Relaxed surfaces of NaGeTe2 (P-1)

Miller indices refer to the conventional cell with roughly a = 7.6 Å, b = 9.4 Å, c = 11.7 Å, alpha = 75.9°, beta = 77.2°, gamma = 70.8°. A slab's termination, or an adsorbate's site, needn't be the most stable one. Unless it was free, the lattice is the bulk crystal's, which may come from another functional.

A (100) slab (24 Ge, 24 Na and 48 Te atoms), relaxed in r2SCAN+rVV10:
96
Lattice="11.7631 0 0 -5.1256 18.462 0 0 0 29.0591" pbc="T T F"
Na 1.465 17.107 7.912
Na 9.709 1.985 8.003
Na 7.034 11.124 7.98
Te 10.452 4.647 9.021
Te 6.078 5.939 9.006
Te 7.826 13.825 9.033
Te 3.544 15.097 9.029
Te 2.811 3.418 9.093
Te 0.205 12.651 9.089
Te 7.031 1.368 9.228
Te 1.573 7.677 9.174
Te -1.17 16.9 9.239
Te 4.423 10.608 9.303
Te 6.276 18.257 9.347
Te 8.839 9.045 9.353
Ge 0.566 3.72 10.436
Ge -2.052 12.914 10.447
Ge 4.295 4.918 10.671
Ge 7.076 7.627 10.739
Ge 1.681 14.11 10.687
Ge 4.52 16.857 10.749
Na 4.244 1.144 10.882
Na 7.976 4.021 10.925
Na 1.716 10.324 10.868
Na -0.923 7.169 10.989
Na 5.414 13.119 11.013
Na -3.621 16.324 11.064
Ge 2.661 6.697 11.16
Ge 0.064 15.904 11.195
Ge 8.011 0.156 11.255
Ge 5.444 9.394 11.257
Ge 0.062 1.469 11.394
Ge -2.516 10.668 11.42
Te 5.273 3.595 12.606
Te 0.977 5.192 12.591
Te 2.644 12.864 12.646
Te -1.625 14.434 12.588
Te 9.499 1.757 12.711
Te 8.241 6.596 12.731
Te 1.89 0.489 12.843
Te -0.63 9.764 12.839
Te 6.968 10.947 12.78
Te 5.586 15.806 12.766
Te 1.112 17.615 12.927
Te 3.71 8.354 12.958
Na 2.676 3.173 14.328
Na 0.042 12.434 14.36
Na 5.661 6.121 14.475
Na 3.016 15.359 14.584
Na 8.635 9.047 14.699
Na 6 18.307 14.731
Te 7.565 3.866 16.132
Te 4.967 13.127 16.101
Te 0.149 2.529 16.216
Te -2.456 11.717 16.22
Te 4.304 1.261 16.348
Te 3.091 5.675 16.293
Te 1.708 10.533 16.279
Te 0.436 14.885 16.328
Te 6.033 8.616 16.413
Te -1.461 7.046 16.471
Te -4.064 16.289 16.468
Te 3.404 17.886 16.454
Ge -0.57 10.812 17.64
Ge 1.978 1.55 17.665
Ge 5.791 2.862 17.804
Ge 3.233 12.087 17.802
Ge 8.613 5.576 17.864
Ge 6.016 14.783 17.9
Na 0.535 5.157 17.995
Na 3.263 8.361 18.046
Na -2.163 14.311 18.07
Na 0.701 17.46 18.134
Na 9.558 1.874 18.177
Na 6.961 11.157 18.192
Ge 4.157 4.623 18.311
Ge 1.601 13.854 18.32
Ge 6.996 7.37 18.372
Ge 4.382 16.562 18.388
Ge -1.034 8.567 18.612
Ge -3.652 17.76 18.623
Te 2.401 3.224 19.712
Te -0.162 12.436 19.706
Te 6.771 1.65 19.831
Te 9.847 4.581 19.82
Te 4.254 10.873 19.757
Te 7.104 13.804 19.885
Te 5.133 6.384 20.03
Te 0.851 7.656 20.026
Te 8.472 8.829 19.97
Te -1.775 16.833 20.038
Te 5.866 18.063 19.966
Te 2.599 15.542 20.053
Na 4.093 1.033 21.056
Na 7.212 4.373 21.147
Na 1.643 10.357 21.079

A (100) slab (12 Ge, 12 Na and 24 Te atoms), relaxed in r2SCAN+rVV10 with the first 15 atoms held:
48
Lattice="9.5802 0 0 3.1468 11.3343 0 0 0 28.8698" pbc="T T F"
Te 4.776 2.295 12.6
Te 7.462 5.985 12.633
Te 5.424 9.651 12.746
Te 9.609 1.993 12.831
Te 10.47 9.624 12.805
Te 2.502 5.771 12.951
Na 7.185 3.359 14.34
Na 5.182 7.053 14.53
Na 3.18 10.748 14.719
Te 7.862 8.336 16.108
Te 7.189 0.78 16.228
Te 4.94 4.456 16.313
Te 9.474 4.483 16.254
Te 2.902 8.122 16.426
Te 2.442 0.477 16.459
Na 3.032 6.03 7.954
Na 10.256 9.865 8.038
Te 5.552 7.454 9.017
Te 7 3.556 9.079
Te 7.868 11.243 9.06
Te 2.551 3.408 9.216
Te 10.111 7.149 9.283
Te 3.22 10.93 9.343
Ge 6.132 1.475 10.468
Ge 5.997 5.389 10.675
Ge 4.122 8.871 10.749
Na 9.608 4.406 10.881
Na 2.411 0.914 11.059
Na 7.914 8.756 11.063
Ge 3.832 4.317 11.191
Ge 11.574 7.764 11.304
Ge 8.193 0.435 11.43
Ge 8.621 2.351 17.62
Ge 8.395 6.367 17.787
Ge 6.552 9.792 17.914
Na 4.783 1.811 18.109
Na 2.464 5.406 18.113
Na 10.311 9.702 18.206
Ge 6.255 5.283 18.308
Ge 4.407 8.687 18.388
Ge 1.069 1.271 18.586
Te 7.16 3.201 19.674
Te 9.818 7.016 19.75
Te 3.344 10.518 19.937
Te 7.799 10.581 19.888
Te 2.421 2.853 20.009
Te 4.891 6.684 20.037
Na 9.645 4.36 21.11

A (011) slab (24 Ge, 24 Na and 48 Te atoms), relaxed in r2SCAN+rVV10:
96
Lattice="13.0329 0 0 -0.7676 15.1238 0 0 0 30.5084" pbc="T T F"
Na 12.966 0.176 7.683
Na 3.787 7.409 8.055
Na 3.537 14.905 8.063
Te 8.533 4.815 9.121
Te 6.719 1.012 9.244
Te 6.296 8.588 9.234
Te 8.123 12.309 9.158
Te 10.714 1.191 9.279
Te 10.424 8.801 9.269
Te 12.66 5.165 9.386
Te 12.244 12.681 9.425
Te 2.112 1.246 9.468
Te 1.677 8.88 9.528
Te 4.382 4.795 9.618
Te 3.999 12.314 9.649
Ge 10.427 6.438 10.007
Ge 6.561 6.242 10.103
Ge 6.169 13.784 10.124
Ge 9.979 13.926 10.077
Ge 1.009 6.838 10.86
Ge 0.643 14.349 10.897
Na 4.583 2.153 11.328
Na 8.673 2.419 11.343
Na 12.806 2.64 11.258
Na 8.324 9.863 11.343
Na 12.422 10.105 11.319
Na 4.147 9.654 11.355
Ge 2.927 5.526 11.757
Ge 2.573 13.058 11.797
Ge 10.526 6.062 12.449
Ge 6.614 5.951 12.547
Ge 10.126 13.633 12.515
Ge 6.229 13.506 12.564
Te -0.746 15.086 13.032
Te 2.242 3.491 13.105
Te -0.343 7.466 13.07
Te 4.379 7.183 13.236
Te 1.836 11.092 13.182
Te 3.998 14.777 13.216
Te 6.55 3.55 13.348
Te 10.743 3.687 13.321
Te 6.17 11.116 13.361
Te 10.349 11.269 13.351
Te 8.537 7.427 13.589
Te 8.136 15.037 13.566
Na 0.109 4.871 14.971
Na -0.304 12.479 15.025
Na 4.332 4.729 15.236
Na 3.975 12.341 15.273
Na 8.611 4.591 15.484
Na 8.198 12.199 15.537
Te 0.17 2.033 16.942
Te -0.231 9.643 16.92
Te 2.137 5.954 17.147
Te 10.99 5.801 17.158
Te 10.596 13.383 17.188
Te 1.757 13.52 17.16
Te 4.309 2.293 17.292
Te 6.471 5.978 17.326
Te 3.927 9.887 17.272
Te 8.65 9.604 17.439
Te 6.065 13.579 17.403
Te 9.053 1.984 17.477
Ge 2.077 3.564 17.944
Ge 11.213 3.437 17.993
Ge 1.692 11.119 17.961
Ge 10.814 11.008 18.059
Ge 5.734 4.012 18.711
Ge 5.379 11.544 18.751
Na 8.918 6.965 19.189
Na -0.017 7.207 19.165
Na 4.16 7.416 19.154
Na -0.366 14.651 19.166
Na 3.724 14.917 19.18
Na 8.534 14.43 19.251
Ge 7.664 2.721 19.611
Ge 7.298 10.232 19.649
Ge 11.36 3.144 20.432
Ge 2.138 3.286 20.385
Ge 1.746 10.828 20.406
Ge 10.913 10.632 20.501
Te 4.308 4.756 20.859
Te 3.924 12.275 20.891
Te 6.962 0.701 21.041
Te 6.63 8.19 20.98
Te 9.096 4.389 21.084
Te 8.68 11.905 21.122
Te 11.393 0.755 21.229
Te 10.916 8.269 21.239
Te 2.355 0.934 21.265
Te 2.01 8.482 21.274
Te 0.184 4.761 21.351
Te -0.226 12.255 21.388
Na 4.77 2.165 22.446
Na 4.52 9.661 22.453
Na 9.141 1.77 22.826

A (010) slab (12 Ge, 12 Na and 24 Te atoms), relaxed in r2SCAN+rVV10:
48
Lattice="7.5716 0 0 -2.3833 11.5191 0 0 0 31.9832" pbc="T T F"
Te 2.933 1.777 7.492
Ge -0.422 10.86 8.038
Te 1.613 9.337 8.35
Te 6.833 3.503 8.514
Na 0.316 6.483 8.573
Na 5.55 0.603 8.796
Ge 1.61 3.059 9.322
Te 3.098 5.202 9.867
Te -1.865 10.996 10.336
Ge 1.903 1.516 11.216
Na 5.653 3.717 11.474
Te -0.68 6.626 11.514
Na 0.66 9.495 11.466
Te 4.309 0.853 11.658
Ge 1.722 5.988 11.975
Te 3.095 8.031 12.932
Te 0.534 2.294 13.335
Ge 2.036 4.409 13.827
Te 4.441 3.944 14.431
Na 5.624 6.856 14.432
Te -0.474 9.686 14.523
Na 3.374 0.934 14.658
Ge 1.482 8.159 15.035
Te 0.735 5.689 15.728
Te 3.631 11.388 16.255
Ge 2.883 8.917 16.948
Na 3.374 4.623 17.325
Te 4.839 7.39 17.46
Te 2.307 1.613 17.552
Na -1.259 10.22 17.551
Ge 4.713 1.148 18.156
Te 6.215 3.263 18.648
Te 1.27 9.046 19.051
Ge 2.643 11.088 20.008
Te 2.44 4.704 20.325
Na 1.095 1.841 20.51
Na 3.705 7.581 20.517
Te 5.045 10.451 20.469
Ge 4.845 4.041 20.767
Te 6.23 6.08 21.648
Te 3.651 0.356 22.116
Ge 5.138 2.498 22.661
Na 1.198 4.954 23.187
Na 4.049 10.593 23.41
Te -0.085 2.054 23.469
Te 2.752 7.739 23.633
Ge 4.787 6.216 23.945
Te 3.815 3.78 24.491

A (10-1) slab (12 Ge, 12 Na and 24 Te atoms), relaxed in r2SCAN+rVV10 with the first 18 atoms held:
48
Lattice="9.5802 0 0 -4.0276 14.176 0 0 0 26.3326" pbc="T T F"
Te -1.718 13.365 11.041
Te 0.028 6.233 11.393
Te 2.902 13.339 11.424
Ge 0.963 1.318 11.838
Na 7.185 8.173 12.012
Na 4.749 1.334 12.155
Ge 8.406 0.638 12.846
Te -0.106 10.106 13.102
Te 2.277 3.012 13.166
Te 7.323 3.018 13.23
Te 4.94 10.112 13.167
Ge -1.189 12.486 13.486
Na 2.468 11.79 14.178
Na 0.033 4.951 14.321
Ge -3.326 11.807 14.495
Te 7.189 6.891 14.94
Te 0.287 13.961 14.909
Te 4.908 13.936 15.292
Te 2.122 6.085 7.112
Te 6.818 5.76 7.49
Ge 3.239 7.916 8.274
Na -0.18 7.619 8.575
Ge 5.632 7.714 8.738
Na 7.067 0.777 8.867
Te -2.449 9.697 9.037
Te 4.643 2.492 9.202
Te 0.085 2.381 9.587
Te 2.21 9.727 9.579
Ge 6.148 4.463 9.652
Na 2.391 4.601 10.074
Na 4.954 11.31 10.368
Ge 8.219 4.142 10.968
Te 4.906 6.359 10.981
Te 2.312 6.765 15.352
Ge -1.002 8.983 15.365
Na 2.264 1.814 15.964
Na 4.826 8.523 16.259
Ge 1.069 8.661 16.681
Te -2.447 10.744 16.745
Te 5.007 3.398 16.754
Te 2.575 10.632 17.131
Te 0.086 3.427 17.296
Na 0.15 12.348 17.466
Ge 1.585 5.411 17.594
Na 7.397 5.506 17.758
Ge 3.978 5.208 18.059
Te 0.399 7.364 18.843
Te 5.095 7.04 19.22
